Relaxed surfaces of Sc5As4Se (Immm)

Miller indices refer to the conventional cell with roughly a = 3.9 Å, b = 5.5 Å, c = 19.4 Å. A slab's termination, or an adsorbate's site, needn't be the most stable one. Unless it was free, the lattice is the bulk crystal's, which may come from another functional.

A (010) slab (12 As, 15 Sc and 3 Se atoms), relaxed in RPBE:
30
Lattice="3.9162 0 0 0 19.6066 0 0 0 20.424" pbc="T T F"
As 1.958 5.87 7.317
Se 1.958 9.803 7.31
As 1.958 13.737 7.317
As 1.958 1.945 7.355
As 1.958 17.661 7.355
Sc 0 0 7.552
Sc 0 3.89 7.568
Sc 0 7.722 7.594
Sc 0 11.884 7.594
Sc 0 15.716 7.568
Se 0 0 10.212
Sc 1.958 2.043 10.212
As 0 3.93 10.212
Sc 1.958 5.881 10.212
As 0 7.855 10.212
Sc 1.958 9.803 10.212
As 0 11.751 10.212
Sc 1.958 13.725 10.212
As 0 15.677 10.212
Sc 1.958 17.564 10.212
Sc 0 7.722 12.83
Sc 0 11.884 12.83
Sc 0 0 12.872
Sc 0 3.89 12.856
Sc 0 15.716 12.856
As 1.958 1.945 13.069
As 1.958 5.87 13.107
Se 1.958 9.803 13.114
As 1.958 13.737 13.107
As 1.958 17.661 13.069

A (010) slab with N added as an adsorbate (24 As, 1 N, 30 Sc and 6 Se atoms), relaxed in RPBE with the first 40 atoms held:
61
Lattice="7.8324 0 0 0 19.6066 0 0 0 20.424" pbc="T T F"
As 1.958 1.945 6.105
As 5.874 1.945 6.105
As 1.958 5.87 6.067
As 5.874 5.87 6.067
Se 1.958 9.803 6.06
Se 5.874 9.803 6.06
As 1.958 13.737 6.067
As 5.874 13.737 6.067
As 1.958 17.661 6.105
As 5.874 17.661 6.105
Sc 0 0 6.302
Sc 3.916 0 6.302
Sc 0 3.89 6.318
Sc 3.916 3.89 6.318
Sc 0 7.722 6.344
Sc 3.916 7.722 6.344
Sc 0 11.884 6.344
Sc 3.916 11.884 6.344
Sc 0 15.716 6.318
Sc 3.916 15.716 6.318
Se 0 0 8.962
Se 3.916 0 8.962
Sc 1.958 2.043 8.962
Sc 5.874 2.043 8.962
As 0 3.93 8.962
As 3.916 3.93 8.962
Sc 1.958 5.881 8.962
Sc 5.874 5.881 8.962
As 0 7.855 8.962
As 3.916 7.855 8.962
Sc 1.958 9.803 8.962
Sc 5.874 9.803 8.962
As 0 11.751 8.962
As 3.916 11.751 8.962
Sc 1.958 13.725 8.962
Sc 5.874 13.725 8.962
As 0 15.677 8.962
As 3.916 15.677 8.962
Sc 1.958 17.564 8.962
Sc 5.874 17.564 8.962
Sc 0.022 0.036 11.619
Sc 3.894 0.036 11.619
Sc 0.002 3.882 11.606
Sc 3.914 3.882 11.606
Sc 3.939 7.68 11.579
Sc 7.809 7.68 11.579
Sc 4.036 15.806 11.608
Sc 7.713 15.806 11.608
Se 1.958 9.557 11.747
Sc 0.19 11.909 11.726
Sc 3.726 11.909 11.726
As 1.958 1.957 11.826
As 5.874 1.953 11.808
As 1.958 5.831 11.838
Se 5.874 9.785 11.837
As 1.958 14.081 11.821
As 1.958 17.689 11.784
As 5.874 17.759 11.841
As 5.874 5.826 11.862
As 5.874 13.743 11.86
N 1.958 12.347 12.614

A (105) slab with N added as an adsorbate (12 As, 1 N, 15 Sc and 3 Se atoms), relaxed in RPBE with the first 20 atoms held:
31
Lattice="5.524 0 0 -2.762 13.8549 0 0 0 20.5927" pbc="T T F"
As 2.762 11.07 6.15
As 2.762 0.022 6.164
As 0 2.772 6.162
As 2.762 5.567 6.166
Se 0 8.307 6.187
Sc 2.762 2.777 6.4
Sc 0 5.457 6.393
Sc 2.762 8.326 6.439
Sc 0 11.179 6.413
Sc 2.762 13.852 6.396
As 0 0 9.047
Sc 2.762 0.015 9.049
Sc 0 2.711 8.998
As 2.762 2.797 9.046
Se 0 5.553 9.046
Sc 2.762 5.553 9.046
As 2.762 8.309 9.047
As 0 11.106 9.046
Sc 2.762 11.091 9.044
Sc 0 8.395 9.094
Sc 2.759 8.46 11.696
Sc -0.006 11.119 11.709
Sc 2.733 13.778 11.685
Se -0.183 2.659 11.78
Sc 2.6 2.874 11.784
As 2.716 0.01 11.93
Sc 0.41 5.492 11.885
As 3.152 5.741 11.918
As 0.035 8.329 11.885
As 2.753 11.113 11.942
N 1.934 4.526 12.764

A (105) slab (12 As, 15 Sc and 3 Se atoms), relaxed in RPBE with the first 20 atoms held:
30
Lattice="5.524 0 0 -2.762 13.8549 0 0 0 20.5927" pbc="T T F"
As 2.762 11.07 6.15
As 2.762 0.022 6.164
As 0 2.772 6.162
As 2.762 5.567 6.166
Se 0 8.307 6.187
Sc 2.762 2.777 6.4
Sc 0 5.457 6.393
Sc 2.762 8.326 6.439
Sc 0 11.179 6.413
Sc 2.762 13.852 6.396
As 0 0 9.047
Sc 2.762 0.015 9.049
Sc 0 2.711 8.998
As 2.762 2.797 9.046
Se 0 5.553 9.046
Sc 2.762 5.553 9.046
As 2.762 8.309 9.047
As 0 11.106 9.046
Sc 2.762 11.091 9.044
Sc 0 8.395 9.094
Sc 2.762 2.776 11.657
Sc -0.001 5.65 11.702
Sc 2.762 8.333 11.695
Sc 0 11.11 11.698
Sc 2.762 13.782 11.681
As 2.762 0.035 11.947
Se 0 2.8 11.906
As 2.762 5.54 11.923
As 0 8.334 11.932
As 2.762 11.082 11.933

A (105) slab (16 As, 20 Sc and 4 Se atoms), relaxed in r2SCAN:
40
Lattice="5.4672 0 0 -2.7336 13.6837 0 0 0 23.2463" pbc="T T F"
As 2.734 0.008 7.4
As 0 2.732 7.41
As 2.734 5.489 7.415
Se 0 8.191 7.435
As 2.734 10.917 7.394
Sc 0 5.384 7.646
Sc 2.734 13.667 7.646
Sc 2.734 2.727 7.663
Sc 2.734 8.212 7.699
Sc 0 11.025 7.667
Sc 2.734 0.003 10.222
Sc 0 2.667 10.174
Sc 2.734 5.464 10.229
Sc 2.734 10.944 10.224
As 2.734 2.747 10.298
Se 0 5.468 10.29
As 2.734 8.193 10.291
Sc 0 8.276 10.278
As 0 10.955 10.286
As 2.734 13.674 10.28
As 2.734 5.46 12.949
As 2.734 0.014 12.955
Se 0 2.739 12.956
Sc 2.734 2.743 13.018
As 0 8.217 12.966
Sc 2.734 8.204 13.025
Sc 0 10.946 13.022
As 2.734 10.936 12.961
Sc 2.734 13.615 12.968
Sc 0 5.54 13.072
Sc 0 13.679 15.547
Sc 0 2.823 15.601
Sc 2.734 5.481 15.583
Sc 0 8.224 15.601
Sc 2.734 10.866 15.579
Se 0 0.016 15.811
As 2.734 2.718 15.831
As 0 5.475 15.837
As 2.734 8.199 15.847
As 0 10.974 15.853

A (010) slab (16 As, 20 Sc and 4 Se atoms), relaxed in r2SCAN:
40
Lattice="3.8706 0 0 0 19.3501 0 0 0 23.1009" pbc="T T F"
As 1.935 5.794 7.325
Se 1.935 9.675 7.311
As 1.935 13.556 7.325
As 1.935 1.919 7.362
As 1.935 17.431 7.362
Sc 0 0 7.569
Sc 0 3.84 7.587
Sc 0 7.62 7.612
Sc 0 11.73 7.612
Sc 0 15.51 7.587
Sc 1.935 9.675 10.128
Se 0 0 10.219
Sc 1.935 2.018 10.154
As 0 3.875 10.218
Sc 1.935 5.807 10.159
As 0 7.754 10.214
As 0 11.596 10.214
Sc 1.935 13.543 10.159
As 0 15.475 10.218
Sc 1.935 17.332 10.154
As 1.935 1.921 12.886
Sc 0 3.868 12.942
As 1.935 5.8 12.882
Sc 0 7.657 12.947
Se 1.935 9.675 12.882
Sc 0 11.693 12.947
As 1.935 13.55 12.882
Sc 0 15.482 12.942
As 1.935 17.429 12.886
Sc 0 0 12.973
Sc 1.935 2.055 15.489
Sc 1.935 5.835 15.514
Sc 1.935 9.675 15.532
Sc 1.935 13.515 15.514
Sc 1.935 17.295 15.489
As 0 7.756 15.739
As 0 11.594 15.739
Se 0 0 15.79
As 0 3.881 15.775
As 0 15.469 15.775

A (001) slab (16 As, 20 Sc and 4 Se atoms), relaxed in r2SCAN:
40
Lattice="5.4672 0 0 0 7.7413 0 0 0 34.2501" pbc="T T F"
Se 2.734 0 7.411
Sc 0 0 7.8
As 0 2 9.33
As 0 5.742 9.33
Sc 2.734 1.802 9.531
Sc 2.734 5.94 9.531
Sc 0 0 11.344
Sc 0 3.871 11.292
As 2.734 3.871 11.254
As 2.734 0 11.403
As 0 1.939 13.245
As 0 5.802 13.245
Sc 2.734 1.968 13.281
Sc 2.734 5.774 13.281
Sc 0 0 15.099
Sc 0 3.871 15.092
As 2.734 0 15.202
As 2.734 3.871 15.219
Se 0 1.934 17.125
Sc 2.734 1.926 17.125
Se 0 5.807 17.125
Sc 2.734 5.816 17.125
As 2.734 0 19.048
As 2.734 3.871 19.031
Sc 0 0 19.151
Sc 0 3.871 19.158
As 0 1.939 21.006
Sc 2.734 1.968 20.969
As 0 5.802 21.006
Sc 2.734 5.774 20.969
As 2.734 0 22.847
Sc 0 0 22.906
Sc 0 3.871 22.958
As 2.734 3.871 22.996
Sc 2.734 1.802 24.719
Sc 2.734 5.94 24.719
As 0 2 24.92
As 0 5.742 24.92
Sc 0 0 26.45
Se 2.734 0 26.839
